Relaxed structures from a DFT study of these cases:
- a 2-atom Cu cluster on bare MgO(100)
- a single Cu adatom on bare MgO(100)
- a 3-atom Cu cluster on bare MgO(100)
- a 4-atom Cu cluster on bare MgO(100)
- a 5-atom Cu cluster on bare MgO(100)
- a 6-atom Cu cluster on bare MgO(100)

They can include metastable forms and reference structures, such as a clean host or a free molecule. Learned potentials proposed many of the starting structures, and made any amorphous part.

A slab (Cu6Mg48O48), relaxed in r2SCAN+rVV10 with the first 32 atoms held:
102
Lattice="11.8655 0 0 0 11.8655 0 0 0 22.7" pbc="T T F"
O 1.465 1.476 2
O 4.431 1.476 2
O 7.398 1.476 2
O 10.364 1.476 2
Mg 2.948 2.96 2.04
Mg 5.915 2.96 2.04
Mg 8.881 2.96 2.04
Mg 11.847 2.96 2.04
O 1.465 4.443 2
O 4.431 4.443 2
O 7.398 4.443 2
O 10.364 4.443 2
Mg 2.948 5.926 2.04
Mg 5.915 5.926 2.04
Mg 8.881 5.926 2.04
Mg 11.847 5.926 2.04
O 1.465 7.409 2
O 4.431 7.409 2
O 7.398 7.409 2
O 10.364 7.409 2
Mg 2.948 8.892 2.04
Mg 5.915 8.892 2.04
Mg 8.881 8.892 2.04
Mg 11.847 8.892 2.04
O 1.465 10.376 2
O 4.431 10.376 2
O 7.398 10.376 2
O 10.364 10.376 2
Mg 2.948 11.859 2.04
Mg 5.915 11.859 2.04
Mg 8.881 11.859 2.04
Mg 11.847 11.859 2.04
Mg 1.469 1.481 4.115
Mg 4.429 1.479 4.119
Mg 7.393 1.48 4.121
Mg 10.367 1.482 4.121
O 2.947 2.96 4.115
O 5.911 2.962 4.116
O 8.881 2.96 4.116
O 11.85 2.959 4.115
Mg 1.466 4.442 4.117
Mg 4.426 4.439 4.115
Mg 7.398 4.442 4.123
Mg 10.367 4.441 4.118
O 2.949 5.924 4.115
O 5.915 5.928 4.123
O 8.872 5.93 4.126
O 11.853 5.92 4.109
Mg 1.467 7.406 4.118
Mg 4.426 7.406 4.121
Mg 7.392 7.403 4.117
Mg 10.373 7.4 4.116
O 2.947 8.892 4.116
O 5.924 8.889 4.139
O 11.843 8.901 4.126
Mg 1.466 10.376 4.122
Mg 4.428 10.381 4.121
Mg 7.397 10.376 4.119
Mg 10.37 10.381 4.116
O 8.884 11.85 4.14
O 2.946 11.862 4.116
O 5.918 11.855 4.126
O 11.845 11.858 4.123
O 8.878 8.896 4.153
Mg 0.022 0.03 6.206
Mg 5.877 0.031 6.233
Mg 8.875 0.083 6.238
O 1.471 1.484 6.232
O 4.423 1.485 6.231
O 7.388 1.492 6.216
O 10.374 1.491 6.223
Mg 2.946 2.962 6.204
Mg 5.912 2.961 6.207
Mg 8.88 2.969 6.208
Mg 11.851 2.967 6.204
O 1.465 4.443 6.232
O 4.424 4.436 6.232
O 7.396 4.442 6.233
O 10.371 4.435 6.23
Mg 2.94 5.923 6.204
Mg 5.878 5.886 6.206
Mg 8.915 5.885 6.229
Mg 11.854 5.919 6.202
O 1.473 7.402 6.23
O 4.417 7.4 6.223
O 10.388 7.385 6.175
Mg 8.949 8.824 6.24
Mg 0.023 8.858 6.229
Mg 2.939 8.893 6.208
Mg 5.825 8.898 6.238
O 1.466 10.377 6.233
O 4.416 10.386 6.215
O 7.388 10.385 6.225
Mg 2.947 11.861 6.206
O 7.369 7.367 6.275
O 10.406 10.404 6.275
Cu 7.539 10.234 8.137
Cu 7.412 7.714 8.224
Cu 10.059 10.361 8.224
Cu 9.119 8.654 9.454
Cu 6.85 9.176 10.036
Cu 8.597 10.923 10.036

A slab (Cu6Mg48O48), relaxed in PBEsol with the first 32 atoms held:
102
Lattice="11.8655 0 0 0 11.8655 0 0 0 22.7" pbc="T T F"
O 1.465 1.476 2
O 4.431 1.476 2
O 7.398 1.476 2
O 10.364 1.476 2
Mg 2.948 2.96 2.04
Mg 5.915 2.96 2.04
Mg 8.881 2.96 2.04
Mg 11.847 2.96 2.04
O 1.465 4.443 2
O 4.431 4.443 2
O 7.398 4.443 2
O 10.364 4.443 2
Mg 2.948 5.926 2.04
Mg 5.915 5.926 2.04
Mg 8.881 5.926 2.04
Mg 11.847 5.926 2.04
O 1.465 7.409 2
O 4.431 7.409 2
O 7.398 7.409 2
O 10.364 7.409 2
Mg 2.948 8.892 2.04
Mg 5.915 8.892 2.04
Mg 8.881 8.892 2.04
Mg 11.847 8.892 2.04
O 1.465 10.376 2
O 4.431 10.376 2
O 7.398 10.376 2
O 10.364 10.376 2
Mg 2.948 11.859 2.04
Mg 5.915 11.859 2.04
Mg 8.881 11.859 2.04
Mg 11.847 11.859 2.04
Mg 1.465 1.476 4.143
Mg 4.439 1.476 4.13
Mg 7.399 1.476 4.131
Mg 10.358 1.476 4.133
O 2.945 2.963 4.143
O 5.914 2.958 4.13
O 8.879 2.955 4.126
O 11.857 2.964 4.144
Mg 1.464 4.442 4.127
Mg 4.439 4.44 4.136
Mg 7.401 4.445 4.134
Mg 10.355 4.442 4.136
O 2.943 5.918 4.148
O 5.912 5.925 4.13
O 8.874 5.921 4.125
O 11.859 5.918 4.15
Mg 1.462 7.409 4.13
Mg 4.44 7.409 4.134
Mg 7.402 7.409 4.137
Mg 10.345 7.409 4.121
O 2.943 8.9 4.148
O 5.912 8.893 4.13
O 8.874 8.897 4.125
O 11.859 8.9 4.149
Mg 1.464 10.376 4.127
Mg 4.439 10.378 4.135
Mg 7.401 10.373 4.134
Mg 10.354 10.376 4.135
O 2.945 11.855 4.143
O 5.914 11.86 4.13
O 8.879 11.863 4.126
O 11.857 11.855 4.144
Mg 2.982 0.023 6.239
Mg 11.817 0.019 6.244
Mg 2.982 2.93 6.239
Mg 11.817 2.934 6.244
Mg 5.928 2.96 6.229
Mg 8.873 2.961 6.229
O 10.35 4.425 6.234
Mg 3.011 5.928 6.246
Mg 5.93 5.924 6.233
O 1.495 7.409 6.221
O 10.326 7.409 6.181
Mg 3.011 8.891 6.246
Mg 5.93 8.895 6.233
O 10.35 10.394 6.234
Mg 5.928 11.858 6.229
Mg 8.873 11.858 6.229
O 1.467 1.476 6.269
O 4.446 1.476 6.267
O 7.398 1.476 6.262
O 10.354 1.476 6.263
O 4.443 4.436 6.262
O 7.395 4.44 6.263
Mg 8.865 5.928 6.268
Mg 11.738 5.944 6.26
O 4.449 7.409 6.256
O 7.387 7.409 6.263
Mg 8.865 8.89 6.268
Mg 11.738 8.874 6.26
O 4.443 10.383 6.262
O 7.395 10.378 6.263
O 1.499 4.39 6.359
O 1.499 10.428 6.359
Cu 1.205 4.989 8.224
Cu 1.281 7.409 8.236
Cu 1.204 9.829 8.224
Cu 11.501 6.215 9.399
Cu 9.505 7.409 9.374
Cu 11.5 8.603 9.399

A slab (Cu6Mg48O48), relaxed in rev-vdW-DF2 with the first 32 atoms held:
102
Lattice="11.8655 0 0 0 11.8655 0 0 0 22.7" pbc="T T F"
O 1.465 1.476 2
O 4.431 1.476 2
O 7.398 1.476 2
O 10.364 1.476 2
Mg 2.948 2.96 2.04
Mg 5.915 2.96 2.04
Mg 8.881 2.96 2.04
Mg 11.847 2.96 2.04
O 1.465 4.443 2
O 4.431 4.443 2
O 7.398 4.443 2
O 10.364 4.443 2
Mg 2.948 5.926 2.04
Mg 5.915 5.926 2.04
Mg 8.881 5.926 2.04
Mg 11.847 5.926 2.04
O 1.465 7.409 2
O 4.431 7.409 2
O 7.398 7.409 2
O 10.364 7.409 2
Mg 2.948 8.892 2.04
Mg 5.915 8.892 2.04
Mg 8.881 8.892 2.04
Mg 11.847 8.892 2.04
O 1.465 10.376 2
O 4.431 10.376 2
O 7.398 10.376 2
O 10.364 10.376 2
Mg 2.948 11.859 2.04
Mg 5.915 11.859 2.04
Mg 8.881 11.859 2.04
Mg 11.847 11.859 2.04
Mg 4.439 1.476 4.146
Mg 7.399 1.476 4.148
Mg 10.358 1.476 4.148
O 5.914 2.958 4.147
O 8.88 2.956 4.144
Mg 1.464 4.443 4.141
O 5.912 5.925 4.147
O 8.875 5.922 4.141
Mg 1.462 7.409 4.149
Mg 4.439 7.409 4.15
Mg 10.348 7.409 4.141
O 5.912 8.893 4.147
O 8.875 8.896 4.141
Mg 1.464 10.376 4.141
O 5.914 11.86 4.148
O 8.88 11.863 4.144
Mg 1.465 1.476 4.157
O 2.945 2.963 4.159
O 11.856 2.963 4.159
Mg 4.438 4.441 4.152
Mg 7.401 4.446 4.151
Mg 10.355 4.443 4.152
O 2.943 5.919 4.165
O 11.859 5.919 4.164
Mg 7.402 7.409 4.154
O 2.943 8.899 4.164
O 11.859 8.9 4.163
Mg 4.438 10.377 4.152
Mg 7.401 10.373 4.15
Mg 10.355 10.375 4.152
O 2.945 11.856 4.159
O 11.856 11.855 4.16
O 10.334 7.409 6.219
Mg 2.978 0.02 6.273
Mg 11.819 0.017 6.276
O 1.466 1.477 6.297
O 4.443 1.476 6.297
O 7.398 1.476 6.293
O 10.356 1.476 6.293
Mg 2.978 2.933 6.273
Mg 11.819 2.936 6.276
Mg 5.926 2.961 6.267
Mg 8.874 2.961 6.266
O 4.44 4.437 6.292
O 7.396 4.441 6.294
O 10.354 4.428 6.263
Mg 3.004 5.927 6.279
Mg 5.928 5.925 6.27
Mg 8.868 5.929 6.302
Mg 11.753 5.942 6.289
O 1.489 7.409 6.263
O 4.445 7.409 6.287
O 7.389 7.409 6.291
Mg 3.004 8.891 6.279
Mg 5.928 8.894 6.27
Mg 8.868 8.889 6.301
Mg 11.753 8.877 6.289
O 4.44 10.382 6.292
O 7.396 10.377 6.294
O 10.354 10.39 6.263
Mg 5.926 11.857 6.267
Mg 8.874 11.857 6.266
O 1.492 4.4 6.383
O 1.493 10.418 6.383
Cu 1.185 4.963 8.319
Cu 1.267 7.409 8.349
Cu 1.186 9.855 8.319
Cu 11.438 6.192 9.491
Cu 11.435 8.625 9.488
Cu 9.411 7.407 9.55

A slab (Cu6Mg48O48), relaxed in PBEsol with the first 32 atoms held:
102
Lattice="11.8655 0 0 0 11.8655 0 0 0 22.7" pbc="T T F"
O 1.465 1.476 2
O 4.431 1.476 2
O 7.398 1.476 2
O 10.364 1.476 2
Mg 2.948 2.96 2.04
Mg 5.915 2.96 2.04
Mg 8.881 2.96 2.04
Mg 11.847 2.96 2.04
O 1.465 4.443 2
O 4.431 4.443 2
O 7.398 4.443 2
O 10.364 4.443 2
Mg 2.948 5.926 2.04
Mg 5.915 5.926 2.04
Mg 8.881 5.926 2.04
Mg 11.847 5.926 2.04
O 1.465 7.409 2
O 4.431 7.409 2
O 7.398 7.409 2
O 10.364 7.409 2
Mg 2.948 8.892 2.04
Mg 5.915 8.892 2.04
Mg 8.881 8.892 2.04
Mg 11.847 8.892 2.04
O 1.465 10.376 2
O 4.431 10.376 2
O 7.398 10.376 2
O 10.364 10.376 2
Mg 2.948 11.859 2.04
Mg 5.915 11.859 2.04
Mg 8.881 11.859 2.04
Mg 11.847 11.859 2.04
Mg 1.457 1.489 4.125
Mg 4.444 1.485 4.128
Mg 7.398 1.477 4.138
Mg 10.359 1.48 4.134
O 5.915 2.96 4.135
O 8.882 2.962 4.128
O 11.846 2.959 4.133
Mg 1.465 4.446 4.137
Mg 4.433 4.444 4.139
Mg 7.4 4.445 4.131
Mg 10.361 4.447 4.129
O 2.948 5.926 4.13
O 5.918 5.926 4.128
O 8.881 5.926 4.128
O 11.844 5.926 4.128
Mg 1.465 7.406 4.137
Mg 4.433 7.408 4.139
Mg 7.4 7.407 4.131
Mg 10.361 7.405 4.129
O 5.915 8.892 4.135
O 8.883 8.889 4.127
O 11.847 8.893 4.133
Mg 1.457 10.364 4.126
Mg 4.444 10.367 4.128
Mg 7.398 10.375 4.138
Mg 10.359 10.372 4.134
O 5.906 11.859 4.15
O 8.884 11.859 4.128
O 11.855 11.859 4.145
O 2.947 2.949 4.152
O 2.947 8.903 4.152
O 2.945 11.859 4.16
O 7.416 1.486 6.249
Mg 5.949 2.992 6.249
Mg 8.881 2.963 6.228
Mg 11.816 2.993 6.234
Mg 2.95 5.926 6.234
Mg 5.918 5.926 6.231
Mg 8.88 5.926 6.228
Mg 11.844 5.926 6.229
Mg 5.949 8.86 6.249
Mg 8.881 8.888 6.228
Mg 11.816 8.859 6.234
O 7.416 10.365 6.247
Mg 2.952 11.859 6.208
Mg 8.882 11.859 6.229
O 1.416 1.502 6.275
O 4.46 1.5 6.257
O 10.356 1.483 6.261
Mg 2.948 3.03 6.292
O 7.406 4.45 6.261
O 10.358 4.449 6.261
O 1.455 4.455 6.255
O 4.441 4.455 6.253
O 1.455 7.397 6.255
O 4.441 7.397 6.253
O 7.406 7.402 6.261
O 10.358 7.403 6.261
Mg 2.948 8.822 6.292
O 1.416 10.35 6.276
O 4.46 10.352 6.257
O 10.356 10.369 6.261
Mg 5.993 11.859 6.306
Mg 11.784 11.859 6.25
Cu 1.843 1.251 8.266
Cu 4.267 1.326 8.252
Cu 4.269 10.529 8.253
Cu 1.844 10.602 8.266
Cu 3.082 11.86 9.769
Cu 5.442 11.863 9.779

A slab (Cu6Mg48O48), relaxed in rev-vdW-DF2 with the first 32 atoms held:
102
Lattice="11.8655 0 0 0 11.8655 0 0 0 22.7" pbc="T T F"
O 1.465 1.476 2
O 4.431 1.476 2
O 7.398 1.476 2
O 10.364 1.476 2
Mg 2.948 2.96 2.04
Mg 5.915 2.96 2.04
Mg 8.881 2.96 2.04
Mg 11.847 2.96 2.04
O 1.465 4.443 2
O 4.431 4.443 2
O 7.398 4.443 2
O 10.364 4.443 2
Mg 2.948 5.926 2.04
Mg 5.915 5.926 2.04
Mg 8.881 5.926 2.04
Mg 11.847 5.926 2.04
O 1.465 7.409 2
O 4.431 7.409 2
O 7.398 7.409 2
O 10.364 7.409 2
Mg 2.948 8.892 2.04
Mg 5.915 8.892 2.04
Mg 8.881 8.892 2.04
Mg 11.847 8.892 2.04
O 1.465 10.376 2
O 4.431 10.376 2
O 7.398 10.376 2
O 10.364 10.376 2
Mg 2.948 11.859 2.04
Mg 5.915 11.859 2.04
Mg 8.881 11.859 2.04
Mg 11.847 11.859 2.04
Mg 1.458 1.487 4.143
Mg 4.442 1.484 4.146
Mg 10.359 1.48 4.149
O 8.882 2.962 4.145
O 11.847 2.959 4.15
Mg 7.4 4.445 4.147
Mg 10.361 4.446 4.146
O 2.948 5.926 4.146
O 5.918 5.926 4.145
O 8.881 5.926 4.145
O 11.844 5.926 4.145
Mg 7.4 7.407 4.147
Mg 10.361 7.406 4.146
O 8.882 8.89 4.145
Mg 1.458 10.365 4.143
Mg 4.442 10.368 4.146
Mg 10.359 10.372 4.149
O 8.883 11.859 4.146
Mg 7.399 1.477 4.153
O 2.947 2.95 4.168
O 5.914 2.959 4.152
Mg 1.465 4.446 4.153
Mg 4.433 4.445 4.154
Mg 1.465 7.406 4.153
Mg 4.433 7.407 4.154
O 2.947 8.902 4.168
O 5.914 8.893 4.152
O 11.847 8.893 4.15
Mg 7.398 10.375 4.153
O 2.946 11.859 4.179
O 5.906 11.859 4.166
O 11.855 11.859 4.161
Mg 2.947 11.859 6.249
O 1.425 1.497 6.309
O 4.455 1.494 6.297
O 7.412 1.485 6.277
O 10.357 1.482 6.29
Mg 2.946 3.025 6.319
Mg 5.947 2.991 6.28
Mg 8.881 2.963 6.266
Mg 11.819 2.99 6.268
O 7.405 4.449 6.29
O 10.359 4.448 6.291
O 1.456 4.453 6.283
O 4.44 4.452 6.281
Mg 2.949 5.926 6.271
Mg 5.917 5.926 6.268
Mg 8.881 5.926 6.266
Mg 11.845 5.926 6.266
O 1.456 7.399 6.283
O 4.44 7.4 6.282
O 7.405 7.403 6.29
O 10.359 7.404 6.291
Mg 2.947 8.827 6.32
Mg 5.947 8.861 6.28
Mg 8.881 8.889 6.266
Mg 11.819 8.862 6.269
O 1.425 10.355 6.309
O 4.455 10.358 6.297
O 7.412 10.367 6.277
O 10.357 10.37 6.29
Mg 5.986 11.859 6.33
Mg 8.882 11.859 6.267
Mg 11.791 11.859 6.28
Cu 4.285 1.353 8.34
Cu 4.285 10.499 8.34
Cu 1.837 1.272 8.37
Cu 1.837 10.58 8.37
Cu 3.099 11.859 9.879
Cu 5.502 11.859 9.851
